Relaxed structures from a DFT study of SiCH3 adsorbed on Co/Si-terminated CoSi(100)

They can include metastable forms and reference structures, such as a clean host or a free molecule. Learned potentials proposed many of the starting structures, and made any amorphous part.

A slab (CCo48H3Si49), relaxed in rev-vdW-DF2 with the first 48 atoms held:
101
Lattice="12.4992 0 0 -3.1248 9.3744 0 0 0 25" pbc="T T F"
Co 0 2.219 6
Co 6.25 2.219 6
Co 3.125 5.344 6
Co 9.374 5.344 6
Co 0 8.469 6
Co 6.25 8.469 6
Si 0.983 0 6.055
Si 7.232 0 6.055
Si 4.107 3.125 6.055
Si 10.357 3.125 6.055
Si 0.983 6.25 6.055
Si 7.232 6.25 6.055
Si 4.687 0.58 6.874
Si 10.937 0.58 6.874
Co 2.468 1.562 6.929
Co 8.718 1.562 6.929
Si 1.562 3.704 6.874
Si 7.812 3.704 6.874
Co -0.657 4.687 6.929
Co 5.593 4.687 6.929
Si -1.562 6.829 6.874
Si 4.687 6.829 6.874
Co 2.468 7.812 6.929
Co 8.718 7.812 6.929
Co 4.687 2.468 8.21
Co 10.937 2.468 8.21
Co 1.562 5.593 8.21
Co 7.812 5.593 8.21
Co -1.562 8.718 8.21
Co 4.687 8.718 8.21
Si 0.58 1.562 8.264
Si 6.829 1.562 8.264
Si 3.704 4.687 8.264
Si 9.954 4.687 8.264
Si 0.58 7.812 8.264
Si 6.829 7.812 8.264
Co 5.344 0 9.139
Co 11.594 0 9.139
Si 3.125 0.983 9.084
Si 9.374 0.983 9.084
Co 2.219 3.125 9.139
Co 8.469 3.125 9.139
Si 0 4.107 9.084
Si 6.25 4.107 9.084
Co -0.906 6.25 9.139
Co 5.344 6.25 9.139
Si 3.125 7.232 9.084
Si 9.374 7.232 9.084
Co 0.016 2.22 10.42
Co 6.259 2.215 10.421
Co 3.134 5.338 10.425
Co 9.388 5.348 10.423
Co 0.01 8.469 10.424
Co 6.262 8.469 10.424
Si 0.984 0.006 10.493
Si 7.231 0 10.493
Si 4.109 3.125 10.497
Si 10.356 3.131 10.491
Si 0.978 6.25 10.495
Si 7.234 6.252 10.488
Si 4.694 0.574 11.301
Si 10.944 0.564 11.305
Co 2.493 1.541 11.31
Co 8.737 1.54 11.34
Si 1.562 3.697 11.309
Si 7.825 3.698 11.294
Co -0.655 4.67 11.327
Co 5.616 4.655 11.316
Si -1.558 6.837 11.302
Si 4.694 6.805 11.301
Co 2.48 7.786 11.307
Co 8.731 7.798 11.312
Co 4.748 2.495 12.62
Co 11.038 2.468 12.608
Co 1.608 5.62 12.609
Co 7.849 5.614 12.601
Co 4.712 8.703 12.602
Co -1.523 8.75 12.619
Si 0.642 1.542 12.848
Si 6.864 1.555 12.842
Si 3.733 4.672 12.839
Si 6.875 7.769 12.85
Si 9.969 4.741 12.858
Si 0.612 7.81 12.85
Co 2.216 3.081 13.412
Co 8.524 3.078 13.437
Co -0.923 6.229 13.413
Co 5.343 6.181 13.412
Co 2.219 9.33 13.396
Co 8.43 9.366 13.444
Si 9.375 0.811 13.482
Si 3.228 0.957 13.478
Si 0.093 4.092 13.495
Si 6.37 4.066 13.49
Si 3.208 7.185 13.47
Si 9.454 7.232 13.494
Si 10.28 2.613 14.716
H -0.429 2.24 16.409
C 11.049 2.647 16.432
H 11.086 3.684 16.798
H 10.43 2.053 17.118

A slab (CCo48H3Si49), relaxed in rev-vdW-DF2 with the first 48 atoms held:
101
Lattice="12.4992 0 0 -3.1248 9.3744 0 0 0 25" pbc="T T F"
Co 0 2.219 6
Co 6.25 2.219 6
Co 3.125 5.344 6
Co 9.374 5.344 6
Co 0 8.469 6
Co 6.25 8.469 6
Si 0.983 0 6.055
Si 7.232 0 6.055
Si 4.107 3.125 6.055
Si 10.357 3.125 6.055
Si 0.983 6.25 6.055
Si 7.232 6.25 6.055
Si 4.687 0.58 6.874
Si 10.937 0.58 6.874
Co 2.468 1.562 6.929
Co 8.718 1.562 6.929
Si 1.562 3.704 6.874
Si 7.812 3.704 6.874
Co -0.657 4.687 6.929
Co 5.593 4.687 6.929
Si -1.562 6.829 6.874
Si 4.687 6.829 6.874
Co 2.468 7.812 6.929
Co 8.718 7.812 6.929
Co 4.687 2.468 8.21
Co 10.937 2.468 8.21
Co 1.562 5.593 8.21
Co 7.812 5.593 8.21
Co -1.562 8.718 8.21
Co 4.687 8.718 8.21
Si 0.58 1.562 8.264
Si 6.829 1.562 8.264
Si 3.704 4.687 8.264
Si 9.954 4.687 8.264
Si 0.58 7.812 8.264
Si 6.829 7.812 8.264
Co 5.344 0 9.139
Co 11.594 0 9.139
Si 3.125 0.983 9.084
Si 9.374 0.983 9.084
Co 2.219 3.125 9.139
Co 8.469 3.125 9.139
Si 0 4.107 9.084
Si 6.25 4.107 9.084
Co -0.906 6.25 9.139
Co 5.344 6.25 9.139
Si 3.125 7.232 9.084
Si 9.374 7.232 9.084
Co -0.004 2.228 10.397
Co 6.261 2.209 10.424
Co 3.139 5.334 10.426
Co 9.384 5.35 10.427
Co 0.014 8.461 10.438
Co 6.261 8.464 10.423
Si 4.108 3.115 10.499
Si 10.343 3.145 10.473
Si 0.987 6.246 10.498
Si 7.231 6.254 10.502
Si -2.136 9.36 10.503
Si 4.11 9.367 10.5
Si 4.704 0.564 11.3
Si 10.929 0.567 11.297
Co 2.489 1.531 11.332
Co 8.732 1.533 11.319
Si 1.588 3.707 11.306
Si 7.811 3.693 11.304
Co -0.639 4.674 11.304
Co 5.603 4.651 11.316
Si -1.557 6.817 11.314
Si 4.701 6.809 11.304
Co 2.5 7.774 11.312
Co 8.739 7.799 11.325
Si 0.505 1.702 12.606
Co 4.729 2.479 12.623
Co 10.919 2.521 12.576
Co 1.604 5.588 12.623
Co 7.854 5.612 12.614
Co 4.765 8.727 12.618
Co -1.489 8.717 12.661
Si 6.867 1.543 12.845
Si 9.976 4.685 12.845
Si 3.716 4.628 12.873
Si 0.641 7.772 12.851
Si 6.904 7.816 12.894
Co 11.701 0.014 13.421
Co 8.457 3.073 13.409
Co -0.925 6.207 13.428
Co 5.345 6.192 13.396
Co 2.259 9.297 13.392
Si 3.314 0.91 13.529
Si 9.489 0.948 13.494
Co 2.113 3.007 13.511
Si 0.045 4.104 13.506
Si 6.342 4.064 13.476
Si 3.239 7.172 13.467
Si 9.451 7.186 13.506
Si 1.227 0.738 14.603
C 1.002 0.603 16.471
H -2.307 8.928 16.744
H 0.131 1.202 16.771
H 1.895 0.972 16.993

A slab (CCo48H3Si49), relaxed in rev-vdW-DF2 with the first 48 atoms held:
101
Lattice="12.4992 0 0 -3.1248 9.3744 0 0 0 25" pbc="T T F"
Co 0 2.219 6
Co 6.25 2.219 6
Co 3.125 5.344 6
Co 9.374 5.344 6
Co 0 8.469 6
Co 6.25 8.469 6
Si 0.983 0 6.055
Si 7.232 0 6.055
Si 4.107 3.125 6.055
Si 10.357 3.125 6.055
Si 0.983 6.25 6.055
Si 7.232 6.25 6.055
Si 4.687 0.58 6.874
Si 10.937 0.58 6.874
Co 2.468 1.562 6.929
Co 8.718 1.562 6.929
Si 1.562 3.704 6.874
Si 7.812 3.704 6.874
Co -0.657 4.687 6.929
Co 5.593 4.687 6.929
Si -1.562 6.829 6.874
Si 4.687 6.829 6.874
Co 2.468 7.812 6.929
Co 8.718 7.812 6.929
Co 4.687 2.468 8.21
Co 10.937 2.468 8.21
Co 1.562 5.593 8.21
Co 7.812 5.593 8.21
Co -1.562 8.718 8.21
Co 4.687 8.718 8.21
Si 0.58 1.562 8.264
Si 6.829 1.562 8.264
Si 3.704 4.687 8.264
Si 9.954 4.687 8.264
Si 0.58 7.812 8.264
Si 6.829 7.812 8.264
Co 5.344 0 9.139
Co 11.594 0 9.139
Si 3.125 0.983 9.084
Si 9.374 0.983 9.084
Co 2.219 3.125 9.139
Co 8.469 3.125 9.139
Si 0 4.107 9.084
Si 6.25 4.107 9.084
Co -0.906 6.25 9.139
Co 5.344 6.25 9.139
Si 3.125 7.232 9.084
Si 9.374 7.232 9.084
Co 0.012 2.215 10.422
Co 6.261 2.226 10.43
Co 3.137 5.338 10.415
Co 9.383 5.34 10.423
Co 0.017 8.466 10.429
Co 6.259 8.471 10.434
Si 0.987 0.001 10.493
Si 7.231 0.011 10.477
Si 4.111 3.122 10.497
Si 10.357 3.127 10.492
Si 0.983 6.248 10.489
Si 7.23 6.252 10.496
Si 4.706 0.563 11.317
Si 10.944 0.575 11.303
Co 2.498 1.528 11.317
Co 8.733 1.543 11.316
Si 1.573 3.677 11.299
Si 7.812 3.701 11.31
Co -0.639 4.661 11.31
Co 5.597 4.683 11.331
Si -1.559 6.818 11.301
Si 4.687 6.828 11.307
Co 2.493 7.785 11.32
Co 8.745 7.786 11.304
Co 4.742 2.484 12.62
Co 10.99 2.497 12.605
Co 1.587 5.576 12.598
Co 7.85 5.61 12.617
Co -1.514 8.74 12.61
Co 4.751 8.751 12.621
Si 0.617 1.55 12.844
Si 6.861 1.574 12.84
Si 3.749 4.656 12.844
Si 9.983 4.677 12.84
Si 0.597 7.811 12.841
Si 6.91 7.787 12.845
Co 2.226 3.062 13.405
Co 8.458 3.085 13.414
Co -0.913 6.199 13.4
Co 2.251 9.306 13.438
Co 8.468 9.331 13.402
Si 3.242 0.936 13.489
Si 9.483 0.962 13.485
Si 0.09 4.057 13.474
Si 6.334 4.094 13.518
Co 5.351 6.241 13.46
Si 3.05 7.096 13.481
Si 9.474 7.205 13.482
Si 4.804 7.982 14.729
H 7.629 0.308 16.518
C 4.954 8.681 16.465
H 6.018 8.749 16.736
H 4.449 8.013 17.176

A slab (CCo48H3Si49), relaxed in rev-vdW-DF2 with the first 48 atoms held:
101
Lattice="12.4992 0 0 -3.1248 9.3744 0 0 0 25" pbc="T T F"
Co 0 2.219 6
Co 6.25 2.219 6
Co 3.125 5.344 6
Co 9.374 5.344 6
Co 0 8.469 6
Co 6.25 8.469 6
Si 0.983 0 6.055
Si 7.232 0 6.055
Si 4.107 3.125 6.055
Si 10.357 3.125 6.055
Si 0.983 6.25 6.055
Si 7.232 6.25 6.055
Si 4.687 0.58 6.874
Si 10.937 0.58 6.874
Co 2.468 1.562 6.929
Co 8.718 1.562 6.929
Si 1.562 3.704 6.874
Si 7.812 3.704 6.874
Co -0.657 4.687 6.929
Co 5.593 4.687 6.929
Si -1.562 6.829 6.874
Si 4.687 6.829 6.874
Co 2.468 7.812 6.929
Co 8.718 7.812 6.929
Co 4.687 2.468 8.21
Co 10.937 2.468 8.21
Co 1.562 5.593 8.21
Co 7.812 5.593 8.21
Co -1.562 8.718 8.21
Co 4.687 8.718 8.21
Si 0.58 1.562 8.264
Si 6.829 1.562 8.264
Si 3.704 4.687 8.264
Si 9.954 4.687 8.264
Si 0.58 7.812 8.264
Si 6.829 7.812 8.264
Co 5.344 0 9.139
Co 11.594 0 9.139
Si 3.125 0.983 9.084
Si 9.374 0.983 9.084
Co 2.219 3.125 9.139
Co 8.469 3.125 9.139
Si 0 4.107 9.084
Si 6.25 4.107 9.084
Co -0.906 6.25 9.139
Co 5.344 6.25 9.139
Si 3.125 7.232 9.084
Si 9.374 7.232 9.084
Co 0.004 2.214 10.426
Co 6.263 2.215 10.431
Co 3.13 5.336 10.426
Co 9.376 5.342 10.427
Co 0.027 8.457 10.409
Co 6.259 8.471 10.424
Si -2.122 9.342 10.444
Si 7.235 0.002 10.5
Si 4.112 3.131 10.493
Si 10.354 3.136 10.511
Si 0.984 6.242 10.489
Si 7.226 6.256 10.503
Si 4.705 0.571 11.306
Si 10.927 0.589 11.302
Co 2.534 1.538 11.273
Co 8.741 1.547 11.324
Si 1.547 3.69 11.343
Si 7.809 3.705 11.306
Co -0.653 4.674 11.337
Co 5.599 4.661 11.315
Si -1.575 6.813 11.289
Si 4.687 6.816 11.306
Co 2.485 7.783 11.312
Co 8.715 7.815 11.312
Si 0.694 1.421 12.563
Co 4.711 2.495 12.629
Co 1.604 5.616 12.611
Co 7.853 5.632 12.623
Co -1.506 8.704 12.565
Co 4.738 8.735 12.616
Co 10.972 2.484 12.679
Si 6.849 1.556 12.849
Si 0.618 7.813 12.832
Si 3.695 4.637 12.86
Si 9.973 4.706 12.866
Si 6.879 7.819 12.892
Co 11.622 0.056 13.438
Co 8.45 3.086 13.412
Co 5.326 6.197 13.4
Co -0.964 6.298 13.419
Co 2.218 9.326 13.408
Si 3.217 0.936 13.498
Si 9.434 0.946 13.496
Co 2.093 2.999 13.505
Si 6.337 4.08 13.473
Si 3.218 7.191 13.476
Si 9.428 7.255 13.498
Si 0.024 4.286 13.58
Si -0.085 2.185 14.582
C -0.244 1.93 16.443
H 0.298 1.019 16.733
H 11.195 1.814 16.708
H 0.18 2.791 16.978

A slab (CCo48H3Si49), relaxed in rev-vdW-DF2 with the first 48 atoms held:
101
Lattice="12.4992 0 0 -3.1248 9.3744 0 0 0 25" pbc="T T F"
Co 0 2.219 6
Co 6.25 2.219 6
Co 3.125 5.344 6
Co 9.374 5.344 6
Co 0 8.469 6
Co 6.25 8.469 6
Si 0.983 0 6.055
Si 7.232 0 6.055
Si 4.107 3.125 6.055
Si 10.357 3.125 6.055
Si 0.983 6.25 6.055
Si 7.232 6.25 6.055
Si 4.687 0.58 6.874
Si 10.937 0.58 6.874
Co 2.468 1.562 6.929
Co 8.718 1.562 6.929
Si 1.562 3.704 6.874
Si 7.812 3.704 6.874
Co -0.657 4.687 6.929
Co 5.593 4.687 6.929
Si -1.562 6.829 6.874
Si 4.687 6.829 6.874
Co 2.468 7.812 6.929
Co 8.718 7.812 6.929
Co 4.687 2.468 8.21
Co 10.937 2.468 8.21
Co 1.562 5.593 8.21
Co 7.812 5.593 8.21
Co -1.562 8.718 8.21
Co 4.687 8.718 8.21
Si 0.58 1.562 8.264
Si 6.829 1.562 8.264
Si 3.704 4.687 8.264
Si 9.954 4.687 8.264
Si 0.58 7.812 8.264
Si 6.829 7.812 8.264
Co 5.344 0 9.139
Co 11.594 0 9.139
Si 3.125 0.983 9.084
Si 9.374 0.983 9.084
Co 2.219 3.125 9.139
Co 8.469 3.125 9.139
Si 0 4.107 9.084
Si 6.25 4.107 9.084
Co -0.906 6.25 9.139
Co 5.344 6.25 9.139
Si 3.125 7.232 9.084
Si 9.374 7.232 9.084
Co 0.014 2.215 10.431
Co 6.253 2.214 10.426
Co 3.126 5.342 10.427
Co 9.379 5.336 10.426
Co 0.009 8.471 10.424
Co 6.277 8.457 10.409
Si 4.128 9.342 10.443
Si 0.985 0.002 10.5
Si 4.104 3.136 10.51
Si 10.361 3.131 10.493
Si 7.233 6.242 10.489
Si 0.976 6.256 10.503
Si 4.677 0.589 11.302
Si 10.954 0.571 11.306
Co 2.492 1.547 11.324
Co 8.784 1.538 11.273
Si 1.56 3.705 11.306
Si 7.797 3.69 11.343
Co -0.65 4.661 11.315
Co 5.597 4.674 11.337
Si -1.562 6.816 11.306
Si 4.675 6.812 11.289
Co 2.466 7.816 11.312
Co 8.735 7.783 11.312
Si 6.944 1.421 12.562
Co 10.96 2.495 12.629
Co 1.603 5.632 12.623
Co 7.853 5.615 12.611
Co -1.511 8.735 12.616
Co 4.744 8.704 12.564
Co 4.722 2.485 12.679
Si 0.6 1.556 12.849
Si 6.867 7.812 12.832
Si 9.945 4.637 12.86
Si 3.723 4.706 12.865
Si 0.629 7.819 12.893
Co 5.373 0.057 13.438
Co 2.2 3.086 13.412
Co -0.924 6.197 13.4
Co 5.285 6.298 13.42
Co 8.467 9.326 13.408
Si 3.185 0.947 13.496
Si 9.466 0.936 13.498
Co 8.341 2.998 13.506
Si 0.087 4.08 13.473
Si 9.468 7.191 13.476
Si 3.178 7.256 13.499
Si 6.273 4.287 13.579
Si 6.165 2.188 14.581
C 5.996 1.933 16.441
H 6.502 1.001 16.73
H 4.932 1.858 16.706
H 6.452 2.775 16.98
